Relaxed structures from a DFT study of an O vacancy near the interface of SiO2 on 4H-SiC(11-20)

They can include metastable forms and reference structures, such as a clean host or a free molecule. Learned potentials proposed many of the starting structures, and made any amorphous part.

A reaction's end (C80H6O56Si106), relaxed in HSE06:
248
Lattice="10.6618 0 0 0 10.0772 0 0.455 0.5969 26.1351" pbc="T T T"
C 8.095 2.103 0.544
Si 2.794 0.141 0.632
C 2.817 2.067 0.598
C 6.407 9.505 0.626
Si 8.107 0.199 0.733
Si 4.568 5.178 0.739
C 4.545 7.065 0.666
Si 6.338 7.607 0.68
Si 1.016 2.625 0.78
Si 6.323 2.715 0.787
C 0.929 4.521 0.8
C 6.332 4.585 0.84
Si 9.917 5.342 0.807
C 10.044 7.211 0.753
C 1.073 9.503 0.763
Si 1.17 7.659 0.902
Si 5.441 0.135 2.173
Si 0.119 0.159 2.235
Si 3.69 2.655 2.196
Si 9.012 2.717 2.151
C 7.265 7.095 2.237
Si 9.041 7.76 2.247
C 3.667 9.605 2.204
C 9.007 9.647 2.243
C 0.111 2.043 2.27
C 5.453 2.023 2.269
C 3.679 4.54 2.254
C 9.021 4.608 2.285
Si 1.906 5.15 2.304
Si 7.245 5.212 2.327
Si 3.713 7.701 2.257
C 1.978 7.02 2.384
C 2.785 2.047 3.748
C 8.125 2.076 3.73
C 6.349 9.604 3.734
Si 2.793 0.155 3.755
Si 8.12 0.183 3.77
Si 1.004 2.668 3.802
Si 6.343 2.669 3.792
C 1.01 4.549 3.83
C 6.342 4.56 3.825
Si 4.572 5.188 3.792
Si 9.905 5.202 3.819
C 4.606 7.088 3.782
C 9.91 7.103 3.794
Si 1.03 7.708 3.833
Si 6.373 7.72 3.776
C 1.02 9.597 3.772
Si 0.126 0.156 5.315
Si 5.456 0.155 5.291
C 0.12 2.046 5.332
C 5.455 2.047 5.321
Si 3.676 2.671 5.298
Si 9.009 2.681 5.3
C 3.68 4.562 5.323
C 9.011 4.569 5.341
Si 1.907 5.191 5.347
Si 7.236 5.196 5.344
C 7.248 7.093 5.319
Si 3.693 7.712 5.314
Si 9.018 7.722 5.325
C 3.681 9.601 5.297
C 9.006 9.613 5.308
C 1.916 7.087 5.356
Si 2.791 0.156 6.84
Si 8.12 0.161 6.847
C 2.786 2.05 6.838
C 8.118 2.055 6.843
C 4.579 7.089 6.846
C 6.344 9.604 6.836
Si 1.01 2.674 6.867
Si 6.341 2.675 6.857
C 1.015 4.563 6.877
C 6.345 4.565 6.869
Si 4.572 5.194 6.857
Si 9.903 5.198 6.87
C 9.908 7.095 6.861
Si 1.022 7.716 6.875
Si 6.353 7.716 6.85
C 1.013 9.604 6.854
C 5.451 2.051 8.391
C 10.78 2.054 8.407
Si 3.673 2.674 8.379
Si 9.005 2.679 8.39
C 3.68 4.563 8.388
C 9.012 4.567 8.399
Si 1.907 5.196 8.407
Si 7.238 5.197 8.397
C 1.912 7.092 8.404
C 7.244 7.092 8.386
Si 3.688 7.714 8.379
Si 9.017 7.718 8.394
C 3.677 9.603 8.379
C 9.007 9.607 8.384
Si 5.453 10.234 8.379
Si 10.783 10.238 8.392
C 2.777 2.047 9.908
C 8.114 2.054 9.93
Si 6.337 2.678 9.929
C 1.016 4.566 9.943
C 6.351 4.567 9.928
Si 4.574 5.194 9.919
Si 9.906 5.197 9.931
C 4.583 7.088 9.902
C 9.914 7.092 9.928
Si 1.022 7.719 9.935
Si 6.359 7.717 9.92
C 1.005 9.61 9.931
C 6.34 9.605 9.918
Si 2.782 10.233 9.917
Si 8.116 10.236 9.921
Si 1.004 2.679 9.951
Si 3.66 2.671 11.438
C 3.675 4.554 11.443
Si 3.693 7.708 11.427
C 5.435 2.052 11.46
C 10.772 2.07 11.513
Si 8.999 2.679 11.472
C 9.023 4.566 11.464
Si 1.908 5.199 11.476
Si 7.249 5.199 11.46
C 1.918 7.094 11.463
C 7.273 7.096 11.452
Si 9.042 7.723 11.468
C 3.668 9.598 11.455
C 9.001 9.611 11.456
Si 5.435 10.238 11.451
Si 10.776 10.249 11.472
C 2.746 2.039 12.941
C 4.641 7.033 12.893
C 8.08 2.034 13.006
Si 6.324 2.679 12.997
C 6.356 4.56 12.977
Si 4.582 5.155 12.967
Si 9.913 5.214 12.995
C 9.938 7.097 13.016
Si 1.063 7.735 13.014
Si 6.374 7.724 12.965
C 0.994 9.61 13.003
C 6.297 9.621 12.989
Si 2.762 10.234 12.992
Si 8.076 10.212 12.987
Si 1.017 2.715 13.064
C 1.062 4.614 13.056
Si 3.859 7.69 14.39
C 5.387 2.08 14.544
Si 3.595 2.636 14.461
Si 8.968 2.716 14.466
C 8.978 4.593 14.519
C 7.225 7.136 14.543
C 2.078 7.217 14.531
Si 8.999 7.666 14.543
C 3.719 9.536 14.485
C 8.972 9.529 14.467
Si 10.681 10.2 14.495
C 10.721 2.022 14.577
C 3.746 4.53 14.564
Si 7.144 5.249 14.567
Si 2.007 5.335 14.583
Si 5.443 10.255 14.569
H 8.49 9.923 15.369
H 2.935 2.139 15.683
O 4.762 7.282 15.737
O 5.678 2.819 15.761
Si 5.231 4.439 15.808
O 0.97 5.057 15.799
O 0.553 9.463 15.849
O 3.055 9.495 15.788
O 6.191 9.515 15.835
Si 10.025 5.288 15.917
O 9.69 6.894 15.865
O 8.516 2.305 16.008
O 0.396 2.391 15.957
Si 6.281 7.881 15.972
Si 1.786 8.422 15.953
Si 9.781 2.76 16.945
O 9.721 4.373 17.233
O 4.75 4.76 17.324
O 6.933 7.554 17.425
O 1.674 7.652 17.356
H 7.583 4.721 17.577
H 7.238 5.373 17.624
O 9.79 2.035 18.353
Si 4.571 4.35 18.869
Si 7.169 8.18 18.917
O 3.838 2.932 19.021
Si 1.706 7.873 18.951
O 8.595 8.949 18.981
O 5.855 9.081 19.158
O 3.259 8.186 19.254
O 0.595 8.985 19.333
O 3.861 0.487 19.616
O 6.012 4.27 19.551
O 3.697 5.426 19.678
O 1.377 6.554 19.836
Si 9.374 2.151 19.907
Si 4.416 9.105 19.879
Si 9.819 9.265 20.016
Si 3.352 1.883 20.132
O 7.829 2.533 20.09
O 7.224 7.118 20.118
O 1.751 1.979 20.26
O 9.68 0.706 20.512
O 10.23 3.24 20.726
Si 6.95 3.718 20.725
Si 2.491 5.748 20.701
Si 1.054 3.008 21.293
O 1.827 4.42 21.312
O 7.827 4.94 21.28
O 9.722 8.447 21.395
O 4.594 8.703 21.432
O 3.872 2.082 21.643
Si 7.211 6.395 21.563
O 3.074 6.61 21.944
O 6.104 3.251 21.99
O 5.689 6.402 22.125
Si 4.429 7.39 22.366
Si 5.067 2.265 22.692
O 8.119 7.037 22.729
O 1.072 2.359 22.783
Si 8.99 8.387 22.826
O 5.838 0.9 23.035
O 7.974 9.593 23.148
Si 7.154 0.652 23.949
O 4.386 7.868 23.907
O 8.04 2.01 23.975
O 4.495 2.895 24.049
O 10.133 8.301 23.973
O 10.024 3.732 24.058
Si 0.86 3.146 24.177
O 2.209 4.051 24.381
O 7.593 4.549 24.467
Si 8.631 3.283 24.775
Si 3.625 3.667 25.145
Si 3.953 8.331 25.384
Si 10.296 8.973 25.425
O 6.463 10.443 25.412
Si 7.771 5.776 25.537
O 7.451 7.395 25.493
O 3.858 9.967 25.495
O 0.767 2.448 25.64
O 4.32 5.083 25.556
O 0.96 9.945 25.557
O 9.141 10.1 25.552
O 9.38 5.625 25.705
O 2.466 7.729 25.719
H 6.006 2.879 25.754
H 1.907 5.52 26.065

A reaction's end (C80H6O56Si106), relaxed in HSE06:
248
Lattice="10.6618 0 0 0 10.0772 0 0.455 0.5969 26.1351" pbc="T T T"
C 8.115 2.109 0.539
Si 2.81 0.142 0.623
C 2.842 2.066 0.591
C 6.425 9.516 0.618
Si 8.129 0.204 0.724
Si 4.582 5.182 0.732
C 4.558 7.07 0.662
C 10.057 7.215 0.747
Si 6.351 7.616 0.667
C 1.084 9.507 0.746
Si 1.04 2.631 0.779
Si 6.343 2.722 0.782
C 0.948 4.527 0.784
C 6.346 4.591 0.832
Si 9.933 5.348 0.796
Si 1.178 7.666 0.9
Si 9.035 2.726 2.143
Si 5.461 0.145 2.165
Si 0.14 0.17 2.224
Si 3.712 2.663 2.189
C 3.698 4.548 2.248
C 7.283 7.107 2.224
Si 9.059 7.77 2.237
C 3.686 9.613 2.196
C 9.028 9.657 2.234
C 5.475 2.034 2.267
C 0.135 2.054 2.269
C 9.042 4.618 2.276
Si 1.926 5.161 2.292
Si 7.265 5.224 2.316
Si 3.731 7.711 2.252
C 1.997 7.031 2.377
Si 2.816 0.169 3.747
C 2.809 2.061 3.742
C 8.149 2.09 3.722
C 6.372 9.618 3.726
Si 8.143 0.198 3.76
Si 1.029 2.682 3.796
Si 6.367 2.684 3.785
C 1.034 4.564 3.82
C 6.366 4.574 3.818
Si 4.595 5.201 3.784
Si 9.928 5.216 3.807
C 4.629 7.101 3.774
C 9.932 7.117 3.783
Si 1.052 7.722 3.825
Si 6.395 7.734 3.766
C 1.043 9.611 3.762
Si 0.151 0.175 5.304
Si 5.482 0.173 5.284
C 0.146 2.065 5.325
C 5.481 2.066 5.316
Si 3.704 2.689 5.29
Si 9.036 2.7 5.289
C 3.707 4.58 5.318
C 9.038 4.587 5.328
Si 1.934 5.21 5.335
Si 7.263 5.215 5.335
C 1.943 7.105 5.345
C 7.273 7.111 5.309
Si 3.719 7.73 5.305
Si 9.043 7.741 5.313
C 3.707 9.619 5.289
C 9.032 9.632 5.297
Si 2.819 0.178 6.832
Si 8.148 0.184 6.835
C 2.816 2.073 6.83
C 8.146 2.077 6.831
C 4.608 7.111 6.837
C 9.937 7.117 6.847
Si 6.381 7.739 6.841
C 1.042 9.627 6.843
C 6.372 9.627 6.829
Si 1.039 2.697 6.857
Si 6.37 2.697 6.851
C 1.046 4.586 6.865
C 6.376 4.587 6.864
Si 4.603 5.217 6.851
Si 9.934 5.221 6.852
Si 1.051 7.739 6.863
C 0.15 2.081 8.398
C 5.482 2.078 8.389
Si 3.706 2.701 8.368
Si 9.037 2.705 8.373
C 3.717 4.59 8.387
C 9.047 4.593 8.378
Si 1.942 5.222 8.392
Si 7.273 5.224 8.39
C 1.945 7.118 8.39
C 7.275 7.119 8.377
Si 3.72 7.74 8.369
Si 9.049 7.746 8.378
C 3.708 9.628 8.37
C 9.037 9.634 8.371
Si 0.152 10.265 8.381
Si 5.483 10.261 8.373
C 2.814 2.079 9.896
C 8.145 2.084 9.91
Si 1.04 2.71 9.938
Si 6.371 2.706 9.928
C 1.06 4.597 9.928
C 6.39 4.596 9.928
Si 4.618 5.223 9.92
Si 9.944 5.229 9.901
C 4.619 7.117 9.892
C 9.948 7.124 9.908
Si 1.058 7.75 9.919
Si 6.391 7.748 9.912
C 1.038 9.642 9.92
C 6.37 9.636 9.913
Si 2.816 10.263 9.909
Si 8.146 10.267 9.906
Si 3.703 2.706 11.421
Si 9.029 2.715 11.443
C 9.061 4.603 11.426
C 1.958 7.128 11.444
C 7.304 7.132 11.445
Si 3.732 7.737 11.417
Si 9.075 7.76 11.445
C 3.705 9.627 11.447
C 9.03 9.646 11.44
C 5.475 2.088 11.471
C 10.8 2.105 11.497
C 3.741 4.588 11.459
Si 1.976 5.234 11.452
Si 7.285 5.233 11.459
Si 5.469 10.274 11.452
Si 10.806 10.284 11.459
C 2.769 2.063 12.897
Si 10.017 5.259 12.908
C 4.673 7.066 12.893
C 8.113 2.073 12.975
Si 6.358 2.719 13.024
Si 1.051 2.751 13.041
C 6.412 4.596 13.02
C 1.128 4.651 13.005
Si 4.631 5.189 13.021
C 9.978 7.141 12.981
Si 1.095 7.778 12.989
Si 6.406 7.759 12.965
C 1.025 9.65 12.989
C 6.325 9.663 12.997
Si 2.791 10.266 12.975
Si 8.107 10.252 12.971
Si 3.593 2.638 14.415
Si 9.033 2.757 14.402
C 9.168 4.625 14.392
Si 3.872 7.74 14.371
C 9.008 9.572 14.446
Si 7.415 5.27 14.473
C 7.267 7.151 14.531
C 2.094 7.253 14.507
Si 9.037 7.713 14.513
C 3.738 9.584 14.481
Si 10.72 10.237 14.489
C 5.395 2.14 14.578
C 10.766 2.053 14.569
C 3.698 4.541 14.578
Si 2.002 5.371 14.552
Si 5.472 10.293 14.591
H 8.519 9.953 15.35
H 2.924 2.121 15.626
O 4.755 7.347 15.714
O 5.584 2.918 15.795
H 7.066 4.711 15.761
O 1.008 5.097 15.802
O 9.726 6.937 15.827
O 0.57 9.489 15.847
O 3.062 9.525 15.779
O 6.233 9.517 15.829
O 8.497 2.377 15.921
Si 10.066 5.334 15.863
Si 1.798 8.441 15.945
O 0.373 2.46 15.954
Si 6.291 7.874 15.966
Si 4.729 4.326 16.139
H 5.641 5.358 16.574
Si 9.723 2.84 16.904
O 9.629 4.458 17.165
O 1.672 7.643 17.332
O 6.864 7.516 17.442
O 3.838 4.161 17.489
O 9.717 2.117 18.312
Si 1.685 7.752 18.942
Si 7.053 8.157 18.932
Si 4.331 4.034 19.016
O 8.519 8.855 18.992
O 5.734 9.099 19.143
O 3.282 7.882 19.244
O 5.91 4.305 19.274
O 0.563 8.87 19.328
O 4.125 2.505 19.426
O 1.31 6.44 19.821
O 3.387 10.241 19.807
Si 9.245 2.117 19.854
Si 4.306 8.942 19.895
O 7.686 2.486 19.98
O 3.492 5.005 19.966
Si 9.775 9.192 19.984
O 7.045 7.119 20.157
O 1.689 2.119 20.313
O 9.608 0.657 20.389
Si 3.215 1.624 20.388
Si 6.754 3.684 20.524
O 10.049 3.162 20.775
Si 2.31 5.651 20.835
O 7.629 4.857 21.196
Si 0.866 3.007 21.377
O 9.698 8.425 21.394
O 4.596 8.564 21.432
O 1.47 4.489 21.56
Si 7.099 6.329 21.565
O 5.764 3.179 21.681
O 3.673 1.685 21.929
O 2.97 6.573 21.996
O 5.608 6.282 22.201
Si 4.364 7.297 22.401
Si 5.002 2.187 22.681
O 8.078 6.974 22.681
O 0.953 2.269 22.825
Si 8.96 8.325 22.819
O 5.929 0.93 23.012
O 7.975 9.549 23.163
O 4.362 7.838 23.918
Si 7.212 0.656 23.95
O 8.111 2.009 23.958
O 4.585 2.933 24.04
O 10.103 8.248 23.974
O 10.055 3.78 24.097
Si 0.861 3.117 24.195
O 2.243 3.979 24.355
O 7.606 4.547 24.459
Si 8.658 3.293 24.776
Si 3.662 3.653 25.134
Si 3.957 8.328 25.389
Si 10.302 8.96 25.407
O 6.492 10.476 25.407
Si 7.777 5.78 25.526
O 7.451 7.399 25.476
O 0.968 9.937 25.539
O 3.877 9.965 25.488
O 9.153 10.097 25.54
O 4.322 5.085 25.554
O 0.771 2.438 25.663
O 9.384 5.645 25.703
O 2.471 7.728 25.722
H 6.027 2.884 25.752
H 1.927 5.52 26.048
